Relaxed structures: I4/mmm In(001) on P21/m NbSe3(001)

10 cells of In(001) on 3 of NbSe3(001), with [3-10] along [100]; the film is strained by +0.3% and −3.6% in the plane and +3.8% along its normal. The learned potential PET-MAD placed the film on the substrate, for up to three pairs of terminations. DFT then relaxed up to 6 Å on each side of the interface, with the rest of the substrate held and the rest of the film rigid, and the same atoms of each slab alone.

The interface (In50Nb18Se54), relaxed in r2SCAN+rVV10:
122
Lattice="0 10.082 0 -10.4883 0 0 0 0 38.4" pbc="T T F"
Se -7.864 0.155 6.656
Se -4.368 0.155 6.656
Se -0.872 0.155 6.656
Se -9.613 3.092 6.933
Se -6.117 3.092 6.933
Se -2.62 3.092 6.933
Se -7.868 6.798 6.866
Se -4.372 6.798 6.866
Se -0.876 6.798 6.866
Nb -9.613 8.57 7.682
Nb -6.117 8.57 7.682
Nb -2.621 8.57 7.682
Nb -7.866 2.066 8.655
Nb -4.37 2.066 8.655
Nb -0.874 2.066 8.655
Se -9.615 4.028 9.065
Se -6.119 4.028 9.065
Se -2.623 4.028 9.065
Se -7.865 7.435 9.306
Se -4.369 7.435 9.306
Se -0.873 7.435 9.306
Se -9.611 0.34 9.557
Se -6.115 0.34 9.557
Se -2.619 0.34 9.557
Se -7.866 2.255 11.379
Se -4.37 2.255 11.379
Se -0.874 2.255 11.379
Se -7.866 8.713 11.787
Se -4.37 8.713 11.787
Se -0.874 8.713 11.787
Se -9.614 5.862 11.948
Se -6.118 5.862 11.948
Se -2.622 5.862 11.948
Nb -9.614 0.519 12.407
Nb -6.118 0.519 12.407
Nb -2.622 0.519 12.407
Nb -7.866 6.749 13.717
Nb -4.37 6.749 13.717
Nb -0.874 6.749 13.717
Se -7.866 1.4 14.17
Se -4.37 1.4 14.17
Se -0.874 1.4 14.17
Se -9.614 4.784 14.176
Se -6.118 4.784 14.176
Se -2.622 4.784 14.176
Se -9.614 8.593 14.468
Se -6.118 8.593 14.468
Se -2.622 8.593 14.468
Se -7.865 6.757 16.442
Se -4.367 6.754 16.444
Se -0.876 6.753 16.44
Se -9.618 3.805 16.632
Se -6.106 3.793 16.656
Se -2.635 3.782 16.668
Se -7.865 0.461 16.793
Se -4.369 0.472 16.792
Se -0.87 0.474 16.76
Nb -9.622 8.575 17.24
Nb -6.106 8.572 17.243
Nb -2.618 8.583 17.233
Nb -7.853 4.723 18.327
Nb -0.884 4.726 18.336
Nb -4.361 4.745 18.358
Se -7.866 9.486 19.021
Se -4.363 9.5 19.028
Se -0.873 9.516 19.014
Se -9.608 6.554 19.145
Se -2.611 6.589 19.144
Se -6.118 6.579 19.156
Se -9.586 3.24 19.582
Se -6.101 3.312 19.693
Se -2.588 3.381 19.757
In -2.754 5.431 21.945
In -10.124 6.476 22.026
In -6.991 7.405 21.991
In -8.213 0.39 22.18
In -5.062 1.3 22.218
In -3.956 8.416 22.227
In -0.816 9.343 22.157
In -5.986 4.452 22.263
In -1.866 2.139 22.371
In -9.351 3.423 22.351
In -3.989 3.422 24.594
In -8.222 5.453 24.646
In -7.129 2.439 24.66
In -0.916 4.412 24.655
In -5.038 6.477 24.7
In -1.879 7.433 24.677
In -9.211 8.436 24.665
In -6.142 9.479 24.687
In -2.987 0.353 24.759
In -10.257 1.354 24.773
In -8.195 0.426 27.079
In -5.049 1.434 27.079
In -1.902 2.442 27.079
In -9.244 3.45 27.079
In -6.098 4.458 27.079
In -2.951 5.467 27.079
In -10.293 6.475 27.079
In -7.146 7.483 27.079
In -4 8.491 27.079
In -0.853 9.499 27.079
In -2.951 0.418 29.483
In -10.292 1.426 29.483
In -7.146 2.435 29.483
In -3.999 3.443 29.483
In -0.853 4.451 29.483
In -8.195 5.459 29.483
In -5.048 6.467 29.483
In -1.902 7.476 29.483
In -9.244 8.484 29.483
In -6.097 9.492 29.483
In -8.195 0.424 31.9
In -5.048 1.432 31.9
In -1.902 2.44 31.9
In -9.244 3.448 31.9
In -6.097 4.457 31.9
In -2.951 5.465 31.9
In -10.293 6.473 31.9
In -7.146 7.481 31.9
In -3.999 8.489 31.9
In -0.853 9.498 31.9

The strained slab of I4/mmm In(001) alone (In50), relaxed in r2SCAN+rVV10:
50
Lattice="0 10.082 0 -10.4883 0 0 0 0 23.04" pbc="T T F"
In -8.183 0.377 6.77
In -5.037 1.384 6.771
In -1.889 2.387 6.769
In -9.229 3.401 6.771
In -6.083 4.407 6.774
In -2.941 5.414 6.771
In -10.275 6.425 6.768
In -7.125 7.433 6.771
In -3.985 8.44 6.77
In -0.836 9.447 6.769
In -2.936 0.369 9.179
In -10.279 1.382 9.183
In -7.132 2.39 9.182
In -3.983 3.393 9.183
In -0.841 4.405 9.177
In -8.182 5.416 9.183
In -5.033 6.421 9.184
In -1.886 7.428 9.181
In -9.228 8.44 9.179
In -6.084 9.447 9.182
In -8.182 0.377 11.521
In -5.035 1.385 11.521
In -1.889 2.393 11.521
In -9.231 3.402 11.521
In -6.084 4.41 11.521
In -2.938 5.418 11.521
In -10.28 6.426 11.521
In -7.133 7.434 11.521
In -3.986 8.443 11.521
In -0.84 9.451 11.521
In -2.937 0.37 13.924
In -10.279 1.378 13.924
In -7.133 2.386 13.924
In -3.986 3.394 13.924
In -0.84 4.402 13.924
In -8.181 5.411 13.924
In -5.035 6.419 13.924
In -1.888 7.427 13.924
In -9.23 8.435 13.924
In -6.084 9.443 13.924
In -8.181 0.375 16.342
In -5.035 1.383 16.342
In -1.888 2.392 16.342
In -9.23 3.4 16.342
In -6.084 4.408 16.342
In -2.937 5.416 16.342
In -10.279 6.424 16.342
In -7.133 7.433 16.342
In -3.986 8.441 16.342
In -0.84 9.449 16.342

The interface (In50Nb18Se54), relaxed in r2SCAN+rVV10:
122
Lattice="0 10.082 0 -10.4883 0 0 0 0 40.32" pbc="T T F"
Se -7.866 1.797 7.3
Se -4.37 1.797 7.3
Se -0.874 1.797 7.3
Se -7.869 8.768 7.931
Se -4.373 8.768 7.931
Se -0.877 8.768 7.931
Se -9.614 5.92 8.068
Se -6.118 5.92 8.068
Se -2.622 5.92 8.068
Nb -9.614 0.552 8.704
Nb -6.118 0.552 8.704
Nb -2.622 0.552 8.704
Nb -7.865 6.793 9.84
Nb -4.369 6.793 9.84
Nb -0.873 6.793 9.84
Se -9.61 4.829 10.239
Se -6.114 4.829 10.239
Se -2.618 4.829 10.239
Se -7.866 1.488 10.425
Se -4.37 1.488 10.425
Se -0.874 1.488 10.425
Se -9.612 8.611 10.636
Se -6.116 8.611 10.636
Se -2.62 8.611 10.636
Se -7.866 6.744 12.6
Se -4.37 6.744 12.6
Se -0.874 6.744 12.6
Se -7.866 0.472 12.891
Se -4.37 0.472 12.891
Se -0.874 0.472 12.891
Se -9.614 3.855 12.897
Se -6.118 3.855 12.897
Se -2.622 3.855 12.897
Nb -9.614 8.588 13.351
Nb -6.118 8.588 13.351
Nb -2.622 8.588 13.351
Nb -7.866 4.736 14.66
Nb -4.37 4.736 14.66
Nb -0.874 4.736 14.66
Se -7.866 9.475 15.12
Se -4.37 9.475 15.12
Se -0.874 9.475 15.12
Se -9.614 6.624 15.281
Se -6.118 6.624 15.281
Se -2.622 6.624 15.281
Se -9.614 3 15.688
Se -6.118 3 15.688
Se -2.622 3 15.688
Se -7.891 4.969 17.576
Se -4.335 4.974 17.578
Se -0.876 4.989 17.587
Se -6.104 7.93 17.889
Se -0.868 1.206 17.973
Se -7.852 1.277 17.988
Se -4.385 1.268 17.968
Se -9.631 8.143 17.966
Se -2.579 8.17 18.011
Nb -9.656 3.19 18.422
Nb -6.107 3.235 18.437
Nb -2.59 3.177 18.416
Nb -8.073 6.982 19.432
Nb -4.155 6.973 19.463
Nb -0.888 7.004 19.633
Se -0.878 2.088 20.161
Se -7.866 2.182 20.159
Se -4.368 2.152 20.158
Se -2.589 5.085 20.337
Se -6.121 5.252 20.309
Se -6.12 8.648 20.294
Se -9.646 5.106 20.354
Se -9.657 8.265 21.177
Se -2.634 8.06 21.335
In -8.845 4.263 23.104
In -5.832 5.368 23.102
In -0.233 0.364 23.329
In -2.731 6.062 23.272
In -6.384 8.463 23.348
In -7.611 1.289 23.397
In -4.552 2.546 23.403
In -1.358 3.312 23.464
In -3.491 9.758 23.528
In -9.657 7.182 23.673
In -1.329 8.396 25.696
In -6.634 3.392 25.813
In -7.458 6.402 25.831
In -4.367 7.442 25.78
In -8.675 9.378 25.828
In -5.59 0.368 25.946
In -2.339 1.363 25.935
In -9.678 2.34 25.88
In -3.508 4.349 25.924
In -0.33 5.339 25.879
In -0.292 0.279 28.227
In -7.634 1.288 28.227
In -4.488 2.296 28.227
In -1.341 3.304 28.227
In -8.683 4.312 28.227
In -5.537 5.32 28.227
In -2.39 6.329 28.227
In -9.732 7.337 28.227
In -6.585 8.345 28.227
In -3.439 9.353 28.227
In -5.536 0.272 30.631
In -2.39 1.28 30.631
In -9.731 2.288 30.631
In -6.585 3.297 30.631
In -3.438 4.305 30.631
In -0.292 5.313 30.631
In -7.634 6.321 30.631
In -4.487 7.329 30.631
In -1.341 8.338 30.631
In -8.683 9.346 30.631
In -0.292 0.278 33.049
In -7.634 1.286 33.049
In -4.487 2.294 33.049
In -1.341 3.302 33.049
In -8.683 4.31 33.049
In -5.536 5.319 33.049
In -2.39 6.327 33.049
In -9.731 7.335 33.049
In -6.585 8.343 33.049
In -3.439 9.351 33.049
